Relaxed structures: CsCuZrN2

In CsCuZrN2, a fraction x of the Cu atoms was replaced by Au. Every composition used one cell of 15 atoms with 3 of these sites, and the atoms and the lattice relaxed.

CsAuZrN2 (P-4m2), relaxed in PBEsol (Quantum ESPRESSO):
{"group": "P-4m2", "cell": {"a": 3.937, "c": 6.857}, "sites": [["Au", "1d", 0, 0, 0.5], ["Cs", "1a", 0, 0, 0], ["N", "2g", 0, 0.5, 0.3465], ["Zr", "1c", 0.5, 0.5, 0.5]]}
